Relaxed structures from a DFT study of one impact of a neutral 25 eV Ar atom on initially bare Si(100), with buckled dimers (p(2×2)), after adding 13.5 F per nm²; incident along the normal, on a line that passes 0.72 Å from F 1.0 Å above the top and 1.81 Å from Si 0.2 Å below the top

They can include metastable forms, forms that only their symmetry keeps from distorting, and reference structures, such as a clean host or a free molecule. Many lattices were held, and may come from another functional. Learned potentials proposed many of the starting structures, and made any amorphous part.

A slab (32 F, 32 H and 112 Si atoms), relaxed in r2SCAN with the first 64 atoms held:
176
Lattice="10.8715 10.8715 0 -10.8715 10.8715 0 0 0 24.9" pbc="T T F"
H -1.903 3.509 2
H 3.515 3.532 2.007
H -0.791 4.621 2
H 4.622 4.638 2.007
H -4.622 6.233 2.007
H 0.791 6.251 2
H -3.515 7.339 2.007
H 1.903 7.362 2
H -7.338 8.945 2
H 3.533 8.945 2
H -1.92 8.968 2.007
H 8.951 8.968 2.007
H -6.227 10.056 2
H -0.814 10.074 2.007
H 4.644 10.056 2
H 10.057 10.074 2.007
H -10.057 11.669 2.007
H -4.644 11.687 2
H 0.814 11.669 2.007
H 6.227 11.687 2
H -8.951 12.775 2.007
H -3.533 12.798 2
H 1.92 12.775 2.007
H 7.338 12.798 2
H -1.903 14.381 2
H 3.515 14.404 2.007
H -0.791 15.492 2
H 4.621 15.51 2.007
H -4.622 17.105 2.007
H 0.791 17.123 2
H -3.515 18.211 2.007
H 1.903 18.234 2
Si 0 0 2.928
Si -2.718 2.718 2.928
Si 2.718 2.718 2.928
Si -5.436 5.436 2.928
Si 0 5.436 2.928
Si 5.436 5.436 2.928
Si -8.154 8.154 2.928
Si -2.718 8.154 2.928
Si 2.718 8.154 2.928
Si 8.154 8.154 2.928
Si -5.436 10.872 2.928
Si 0 10.872 2.928
Si 5.436 10.872 2.928
Si -2.718 13.589 2.928
Si 2.718 13.589 2.928
Si 0 16.307 2.928
Si -1.359 1.359 4.287
Si -4.077 4.077 4.287
Si 1.359 4.077 4.287
Si -6.795 6.795 4.287
Si -1.359 6.795 4.287
Si 4.077 6.795 4.287
Si -9.513 9.513 4.287
Si -4.077 9.513 4.287
Si 1.359 9.513 4.287
Si 6.795 9.513 4.287
Si -6.795 12.231 4.287
Si -1.359 12.231 4.287
Si 4.077 12.231 4.287
Si -4.077 14.948 4.287
Si 1.359 14.948 4.287
Si -1.359 17.666 4.287
Si -0.009 2.729 5.645
Si 2.718 5.442 5.636
Si 0.014 8.143 5.556
Si -2.718 10.869 5.629
Si 8.154 10.869 5.629
Si -5.425 13.578 5.582
Si -0.009 13.601 5.645
Si 5.446 13.578 5.582
Si 2.718 16.314 5.636
Si 0.014 19.014 5.556
Si -2.718 5.433 5.698
Si -5.454 8.155 5.664
Si 5.417 8.155 5.664
Si -8.141 10.872 5.698
Si 2.73 10.872 5.698
Si -2.718 16.305 5.698
Si 1.329 6.835 6.939
Si -1.315 9.473 6.885
Si -6.751 14.933 6.919
Si 4.121 14.933 6.919
Si 1.329 17.707 6.939
Si -1.315 20.344 6.885
Si 1.35 1.403 7.018
Si -4.106 6.81 7.048
Si 6.765 6.81 7.048
Si -4.1 12.242 6.956
Si 6.771 12.242 6.956
Si 1.35 12.275 7.018
Si -1.329 4.063 7.072
Si -6.788 9.482 7.1
Si 4.084 9.482 7.1
Si -1.329 14.935 7.072
Si -2.638 8.165 8.294
Si -0.017 10.833 8.269
Si -8.094 13.636 8.318
Si 2.777 13.636 8.318
Si -2.638 19.036 8.294
Si -0.017 21.705 8.269
Si 0.078 5.471 8.369
Si 2.624 8.121 8.413
Si -5.355 10.864 8.4
Si 5.516 10.864 8.4
Si -2.741 13.538 8.366
Si 8.131 13.538 8.366
Si -5.466 16.253 8.368
Si 0.078 16.343 8.369
Si 5.405 16.253 8.368
Si 2.623 18.993 8.413
Si -3.469 9.982 9.534
Si 7.403 9.982 9.534
Si -1.774 11.733 9.51
Si 9.097 11.733 9.509
Si 1.908 4.576 9.574
Si 3.594 6.305 9.591
Si 1.908 15.447 9.574
Si 3.594 17.177 9.591
Si -1.32 6.805 9.722
Si -6.793 12.203 9.656
Si 4.079 12.203 9.656
Si -4.096 14.876 9.742
Si 6.776 14.876 9.742
Si -1.32 17.677 9.722
Si 1.19 9.492 9.764
Si 1.19 20.364 9.764
F 1.364 1.583 10.873
Si -2.973 5.672 10.918
Si -8.503 11.181 10.863
Si 2.368 11.181 10.863
F 1.364 12.455 10.873
Si -2.973 16.543 10.918
Si -5.632 13.664 11.034
Si 5.239 13.664 11.034
F -4.106 6.817 11.072
F 6.766 6.817 11.072
Si -0.548 8.547 11.102
Si -0.548 19.418 11.102
F -0.472 3.529 11.336
F -0.472 14.401 11.336
F -6.061 8.648 11.352
F 4.81 8.648 11.352
Si 0.935 4.225 11.649
Si 0.935 15.096 11.649
Si -6.877 7.308 11.655
Si 3.995 7.307 11.656
Si -2.633 9.673 11.687
Si 8.238 9.673 11.687
F -6.621 14.765 11.663
F 4.251 14.765 11.663
Si -1.695 11.765 11.881
Si 9.176 11.765 11.881
F 2.595 7.776 12.236
F 2.595 18.648 12.236
F 0.549 5.64 12.252
F -5.074 12.831 12.269
F 5.798 12.832 12.269
F 0.55 16.512 12.252
F -2.57 5.292 12.407
F -8.155 10.862 12.38
F 2.716 10.862 12.38
F -2.57 16.163 12.406
F -2.458 13.026 12.47
F 8.414 13.026 12.469
F -0.037 8.195 12.58
F -0.038 19.067 12.58
F -0.307 0.821 12.664
F -0.307 11.692 12.664
F 1.679 3.461 12.81
F -6.2 6.514 12.836
F 4.671 6.514 12.835
F 1.679 14.333 12.811
F -3.279 8.792 12.856
F 7.593 8.792 12.856

A slab after an impact (32 F, 32 H and 112 Si atoms), relaxed in r2SCAN with the first 64 atoms held:
176
Lattice="10.8715 10.8715 0 -10.8715 10.8715 0 0 0 24.9" pbc="T T F"
H -1.903 3.509 2
H 3.515 3.532 2.007
H -0.791 4.621 2
H 4.622 4.638 2.007
H -4.622 6.233 2.007
H 0.791 6.251 2
H -3.515 7.339 2.007
H 1.903 7.362 2
H -7.338 8.945 2
H 3.533 8.945 2
H -1.92 8.968 2.007
H 8.951 8.968 2.007
H -6.227 10.056 2
H -0.814 10.074 2.007
H 4.644 10.056 2
H 10.057 10.074 2.007
H -10.057 11.669 2.007
H -4.644 11.687 2
H 0.814 11.669 2.007
H 6.227 11.687 2
H -8.951 12.775 2.007
H -3.533 12.798 2
H 1.92 12.775 2.007
H 7.338 12.798 2
H -1.903 14.381 2
H 3.515 14.404 2.007
H -0.791 15.492 2
H 4.621 15.51 2.007
H -4.622 17.105 2.007
H 0.791 17.123 2
H -3.515 18.211 2.007
H 1.903 18.234 2
Si 0 0 2.928
Si -2.718 2.718 2.928
Si 2.718 2.718 2.928
Si -5.436 5.436 2.928
Si 0 5.436 2.928
Si 5.436 5.436 2.928
Si -8.154 8.154 2.928
Si -2.718 8.154 2.928
Si 2.718 8.154 2.928
Si 8.154 8.154 2.928
Si -5.436 10.872 2.928
Si 0 10.872 2.928
Si 5.436 10.872 2.928
Si -2.718 13.589 2.928
Si 2.718 13.589 2.928
Si 0 16.307 2.928
Si -1.359 1.359 4.287
Si -4.077 4.077 4.287
Si 1.359 4.077 4.287
Si -6.795 6.795 4.287
Si -1.359 6.795 4.287
Si 4.077 6.795 4.287
Si -9.513 9.513 4.287
Si -4.077 9.513 4.287
Si 1.359 9.513 4.287
Si 6.795 9.513 4.287
Si -6.795 12.231 4.287
Si -1.359 12.231 4.287
Si 4.077 12.231 4.287
Si -4.077 14.948 4.287
Si 1.359 14.948 4.287
Si -1.359 17.666 4.287
Si 2.698 5.454 5.621
Si 5.462 8.133 5.623
Si -5.467 8.153 5.642
Si -0.035 8.203 5.62
Si -2.713 10.884 5.643
Si 8.174 10.868 5.619
Si -5.46 13.61 5.56
Si 5.461 13.568 5.588
Si 2.726 16.31 5.633
Si 0.024 19.004 5.57
Si -0.013 2.747 5.657
Si -2.724 5.441 5.702
Si -8.202 10.893 5.658
Si 2.741 10.857 5.704
Si 0.002 13.578 5.652
Si -2.7 16.276 5.714
Si 1.344 6.865 6.93
Si -4.159 12.242 6.88
Si 4.143 14.944 6.917
Si -6.787 14.95 6.91
Si -1.298 20.358 6.89
Si 1.35 1.432 7.038
Si -4.105 6.837 7.043
Si 6.786 6.812 7.036
Si -6.921 9.43 6.976
Si 4.17 9.463 7.038
Si -1.338 9.561 7.04
Si 6.842 12.268 6.953
Si 1.31 17.647 6.958
Si -1.311 4.105 7.091
Si 1.356 12.261 7.051
Si -1.354 14.834 7.099
Si -5.535 10.836 8.147
Si 5.394 5.398 8.323
Si 2.824 8.025 8.337
Si 5.614 10.83 8.326
Si 10.841 10.871 8.283
Si 2.805 13.627 8.295
Si -2.614 19.038 8.287
Si -2.704 2.71 8.409
Si 0.091 5.539 8.39
Si -2.74 8.228 8.373
Si -2.82 13.43 8.366
Si -8.085 13.651 8.358
Si 0.051 16.267 8.382
Si 5.431 16.27 8.371
Si 2.588 18.967 8.416
Si 0.158 10.792 8.458
Si -3.94 9.919 9.513
Si 4.242 12.247 9.505
Si 1.901 4.587 9.602
Si 3.651 6.251 9.61
Si 7.454 9.978 9.561
Si 9.112 11.771 9.596
Si -6.732 12.17 9.608
Si -4.148 14.864 9.618
Si 1.922 15.406 9.577
Si 3.619 17.177 9.598
Si -1.282 6.954 9.714
Si 1.595 9.423 9.714
Si -1.321 17.643 9.701
Si 1.188 20.374 9.733
Si -4.005 4.133 9.779
Si -3.061 11.974 10.216
Si -1.039 10.933 10.493
F -4.676 9.36 10.842
Si -8.441 11.16 10.81
Si -2.994 16.467 10.819
F 1.424 1.557 10.897
Si -0.262 8.71 10.918
Si 2.805 11.081 10.854
Si 5.45 13.572 10.949
Si -2.83 5.777 11.001
Si -5.452 13.526 11.019
F -4.066 17.648 11.084
Si -0.505 19.365 11.062
F 1.796 12.323 11.224
F -3.931 6.912 11.279
F -0.465 3.512 11.441
F 4.874 8.588 11.458
F -6.639 14.555 11.48
Si 0.928 4.259 11.687
Si 4.061 7.235 11.686
Si 8.285 9.607 11.714
F -0.079 13.786 11.844
Si 1.118 15.084 11.76
F 6.222 12.53 11.884
F 4.386 14.353 11.859
Si 3.929 17.624 11.875
Si 9.248 11.688 12
F 0.078 16.215 12.095
F 0.545 5.695 12.248
F 2.652 7.7 12.259
F -6.721 8.264 12.25
F 3.391 10.708 12.281
F -8.024 10.765 12.288
F -2.579 15.908 12.255
F -2.337 5.29 12.43
Si -0.408 12.115 12.386
F -0.083 8.397 12.477
F -4.997 13.009 12.46
F 2.506 17.205 12.484
F 0.164 18.932 12.459
F -0.181 0.636 12.659
F -5.888 5.893 12.67
F 4.741 6.393 12.832
F 8.598 12.873 12.831
F 1.668 3.519 12.859
F 7.625 8.706 12.859
F 1.916 14.648 13.037
F -1.667 12.497 13.254
F 0.702 11.821 13.463
